Relaxed surfaces of BaCaCd2Sn2P4 (R3m)

Miller indices refer to the conventional cell with roughly a = 4.2 Å, c = 48.4 Å. A slab's termination, or an adsorbate's site, needn't be the most stable one. Unless it was free, the lattice is the bulk crystal's, which may come from another functional.

A (0001) slab (1 Ba, 1 Ca, 2 Cd, 4 P and 2 Sn atoms), relaxed in r2SCAN with the first 4 atoms held:
10
Lattice="4.2434 0 0 -2.1217 3.6749 0 0 0 29.6395" pbc="T T F"
P 0 0 12.638
Cd 2.122 1.225 13.493
Cd 0 0 15.457
P 2.122 1.225 16.297
Sn 0 0 7.855
P 2.122 1.225 9.19
Ca 0 2.45 10.934
Ba 0 2.45 18.377
P 0 0 20.471
Sn 2.122 1.225 21.783

A (11-20) slab (5 Ba, 5 Ca, 10 Cd, 20 P and 10 Sn atoms), relaxed in r2SCAN:
50
Lattice="7.3497 0 0 2.4499 16.1529 0 0 0 24.2867" pbc="T T F"
P 2.438 1.688 7.617
Ba 7.449 3.982 7.676
P 7.439 14.4 7.764
Cd 4.838 0.876 8.012
P 5.044 6 8.025
Cd 5.016 15.249 7.988
Sn 2.841 7.35 8.219
Sn 6.862 9.528 8.228
P 4.704 10.952 8.193
Ca 2.343 12.571 8.188
Cd 1.339 1.105 9.911
P 6.246 1.942 9.905
Ba 3.723 3.839 9.868
P 1.323 5.948 9.988
Sn 6.228 7.11 9.99
Sn 3.512 9.672 10.038
Ca 6.088 12.726 9.976
P 3.636 14.352 10.009
Cd 8.542 15.197 9.977
P 8.411 10.85 10.101
Cd 5.015 1.071 12.143
P 2.52 1.819 12.143
Ba 7.426 3.905 12.143
P 4.978 6.022 12.143
Sn 2.509 7.191 12.143
Sn 7.199 9.538 12.143
P 4.723 10.768 12.143
Ca 2.35 12.652 12.143
P 7.339 14.445 12.143
Cd 4.864 15.263 12.143
Sn 3.512 9.672 14.248
P 8.411 10.85 14.185
P 1.323 5.948 14.299
Sn 6.228 7.11 14.297
Ca 6.088 12.726 14.311
P 3.636 14.352 14.278
Cd 8.542 15.197 14.31
Cd 1.339 1.105 14.375
P 6.246 1.942 14.382
Ba 3.723 3.839 14.418
Sn 2.841 7.35 16.068
Sn 6.862 9.528 16.059
P 4.704 10.952 16.094
Ca 2.343 12.571 16.099
Cd 4.838 0.876 16.274
P 5.044 6 16.262
Cd 5.016 15.249 16.298
P 7.439 14.4 16.523
Ba 7.449 3.982 16.611
P 2.438 1.688 16.67

A (0 1 -1 11) slab (4 Ba, 4 Ca, 8 Cd, 16 P and 8 Sn atoms), relaxed in r2SCAN with the first 11 atoms held:
40
Lattice="4.2434 0 0 2.1217 21.0351 0 0 0 26.8588" pbc="T T F"
P 4.243 2.83 12.518
Cd 2.122 1.401 12.92
Ba 2.122 5.209 12.907
Sn 2.122 9.364 13.182
P 4.243 7.611 13.315
Cd 4.243 19.359 13.544
P 2.122 13.701 13.61
Sn 4.243 11.925 13.723
Ca 4.243 15.82 13.783
P 2.122 17.917 13.936
P 2.122 0.476 15.34
P 4.243 1.533 8.148
Sn 4.243 16.645 8.13
P 2.122 18.329 8.167
Cd 2.122 2.93 8.256
Ca 4.243 20.359 8.258
P 2.122 5.279 9.481
Ba 4.243 7.582 9.907
Cd 4.243 3.931 10.181
Cd 4.243 0.744 10.637
P 2.122 9.939 10.64
Sn 4.243 11.616 10.732
Sn 2.122 14.334 10.911
P 4.243 16.03 10.891
Ca 2.122 18.193 11.006
P 4.243 20.325 11.145
Ba 4.243 2.848 15.753
Cd 2.122 20.077 15.865
Sn 4.243 6.944 16.02
P 2.122 5.254 16.094
Sn 2.122 9.738 16.189
P 4.243 11.44 16.26
Cd 2.122 16.904 16.283
Ca 2.122 13.58 16.511
P 4.243 15.484 16.883
Cd 4.243 17.712 18.247
P 2.122 19.074 18.329
Ba 2.122 0.457 18.715
P 4.243 2.8 18.862
Sn 2.122 4.483 18.881

A (01-18) slab (4 Ba, 4 Ca, 8 Cd, 16 P and 8 Sn atoms), relaxed in r2SCAN with the first 18 atoms held:
40
Lattice="4.2434 0 0 0 18.8931 0 0 0 27.2914" pbc="T T F"
P 0 4.629 11.645
Ca 2.122 2.533 11.806
P 0 0.412 11.952
Sn 0 14.952 12.177
Sn 2.122 17.566 12.33
P 2.122 8.393 12.496
Ba 0 10.803 12.525
P 2.122 13.239 12.57
Cd 0 7.04 13.108
Cd 0 4.09 14.184
P 2.122 2.723 14.787
Ca 0 0.627 14.948
P 2.122 17.399 15.094
Sn 2.122 13.046 15.319
Sn 0 15.66 15.472
P 0 6.487 15.638
Ba 2.122 8.897 15.667
P 0 11.333 15.712
Cd 0 7.876 8.274
P 2.122 6.475 8.382
Ca 0 4.336 8.779
P 2.122 2.313 8.956
Sn 0 0.665 9.148
P 0 10.365 9.144
Ba 2.122 12.722 9.208
Sn 2.122 16.772 9.421
P 0 15.109 9.546
Cd 2.122 9.136 10.023
Cd 2.122 6.024 10.961
Cd 2.122 5.134 16.368
Cd 2.122 2.047 17.251
Ca 2.122 17.686 17.99
P 0 0.757 18.066
P 0 15.578 18.081
Sn 2.122 13.889 18.237
Sn 0 10.956 18.527
P 2.122 9.316 18.774
P 2.122 4.53 18.958
Ba 0 6.948 18.962
Cd 0 3.161 19.066
